Relaxed structures from a DFT study of one Ca atom on free-standing pristine monolayer 1T-HfS2

They can include metastable forms and reference structures, such as a clean host or a free molecule. Learned potentials proposed many of the starting structures, and made any amorphous part.

A slab (CaHf16S32), relaxed in r2SCAN+rVV10:
49
Lattice="14.5334 0 0 -7.2667 12.5863 0 0 0 17" pbc="T T F"
S 0.934 2.631 6.285
S 4.57 2.639 6.321
S 8.141 2.641 6.322
S 11.78 2.631 6.285
S 6.358 5.734 6.32
S -0.91 5.766 6.321
S 2.735 5.761 6.343
S 9.975 5.763 6.345
S -2.731 8.918 6.323
S 0.909 8.918 6.32
S 4.547 8.89 6.284
S 8.168 8.888 6.286
S -4.523 12.082 6.285
S -0.912 12.08 6.344
S 2.703 12.083 6.283
S 6.357 12.064 6.292
Hf -0.909 1.634 7.629
Hf -6.31 10.984 7.627
Hf 4.489 10.986 7.626
Hf 2.79 1.614 7.723
Hf 9.921 1.613 7.722
Hf 6.356 7.788 7.722
Hf 6.357 1.573 7.81
Hf 0.913 4.734 7.765
Hf 4.536 4.722 7.803
Hf 8.176 4.722 7.809
Hf 11.799 4.733 7.76
Hf -4.536 7.857 7.766
Hf -0.911 7.868 7.754
Hf 2.716 7.857 7.761
Hf -2.713 11.015 7.763
Hf 0.892 11.013 7.76
S 0.907 0.525 9.187
S 4.519 0.523 9.224
S 8.194 0.522 9.222
S 11.806 0.525 9.186
S -0.911 3.637 9.176
S 2.712 3.656 9.223
S 6.355 3.673 9.238
S 10.003 3.655 9.223
S -2.727 6.817 9.215
S 0.909 6.819 9.214
S 4.548 6.836 9.221
S 8.164 6.837 9.224
S -4.575 9.984 9.177
S -0.909 9.967 9.213
S 2.754 9.983 9.173
S 6.355 9.964 9.186
Ca 6.356 12.062 10.717

A slab (CaHf16S32), relaxed in r2SCAN+rVV10:
49
Lattice="14.5334 0 0 -7.2667 12.5863 0 0 0 17" pbc="T T F"
S 8.174 8.855 6.244
S -4.496 12.091 6.22
S 6.312 12.091 6.216
S 0.908 2.608 6.304
S 4.588 2.633 6.336
S 11.758 2.633 6.335
S 6.371 5.727 6.322
S 9.977 5.727 6.318
S -0.92 5.761 6.327
S 2.735 5.761 6.325
S -2.735 8.915 6.309
S 0.907 8.924 6.335
S 4.551 8.914 6.308
S -0.879 12.098 6.315
S 2.692 12.098 6.318
S 8.174 2.619 6.368
Hf -6.361 11.015 7.437
Hf 2.776 1.615 7.696
Hf 13.571 1.616 7.692
Hf 6.348 7.799 7.708
Hf 9.996 7.799 7.708
Hf -2.664 11.043 7.696
Hf 4.475 11.04 7.693
Hf 6.375 1.586 7.825
Hf 9.971 1.585 7.826
Hf -2.725 4.726 7.79
Hf 0.906 4.728 7.754
Hf 4.537 4.724 7.791
Hf 8.172 4.702 7.824
Hf -0.911 7.87 7.751
Hf 2.722 7.868 7.752
Hf 0.905 11.008 7.783
S 0.906 0.48 9.129
S -4.588 9.995 9.139
S 6.398 9.993 9.137
S 4.502 0.505 9.207
S 8.173 0.512 9.249
S 11.843 0.504 9.204
S -0.905 3.646 9.206
S 2.716 3.647 9.205
S -2.74 6.838 9.198
S 0.906 6.82 9.204
S 4.551 6.838 9.199
S 8.172 6.859 9.213
S -0.933 9.972 9.204
S 2.745 9.974 9.205
S 6.344 3.678 9.267
S 10.001 3.677 9.263
Ca -6.362 11.018 10.784

A slab (CaHf16S32), relaxed in r2SCAN+rVV10:
49
Lattice="14.5334 0 0 -7.2667 12.5863 0 0 0 17" pbc="T T F"
S 0.844 2.653 6.283
S 4.529 2.653 6.284
S 8.166 2.664 6.319
S 11.739 2.664 6.319
S -0.962 5.784 6.343
S 2.686 5.787 6.319
S 6.334 5.784 6.344
S 9.953 5.756 6.324
S -2.772 8.912 6.285
S 0.866 8.94 6.319
S 4.507 8.94 6.32
S 8.144 8.911 6.284
S -4.58 12.084 6.292
S -0.926 12.104 6.286
S 2.686 12.101 6.344
S 6.298 12.104 6.286
Hf 2.686 1.652 7.629
Hf -2.713 11.007 7.627
Hf 8.084 11.006 7.626
Hf 6.388 1.635 7.721
Hf 13.517 1.635 7.72
Hf 9.953 7.81 7.721
Hf 9.952 1.593 7.808
Hf 8.132 4.742 7.809
Hf 11.773 4.743 7.808
Hf 0.864 4.753 7.76
Hf 4.508 4.753 7.76
Hf -0.938 7.877 7.762
Hf 2.686 7.888 7.751
Hf 6.31 7.877 7.763
Hf 0.884 11.035 7.763
Hf 4.487 11.034 7.763
S 0.867 0.546 9.187
S 4.505 0.547 9.187
S 8.116 0.544 9.223
S 11.789 0.545 9.222
S -0.935 3.676 9.221
S 2.686 3.658 9.175
S 6.306 3.677 9.222
S 9.953 3.693 9.238
S 0.869 6.838 9.212
S 4.503 6.839 9.213
S -2.773 6.859 9.223
S 8.145 6.859 9.223
S -4.581 9.988 9.186
S -0.978 10.004 9.175
S 2.686 9.987 9.213
S 6.35 10.004 9.174
Ca -4.581 12.088 10.717
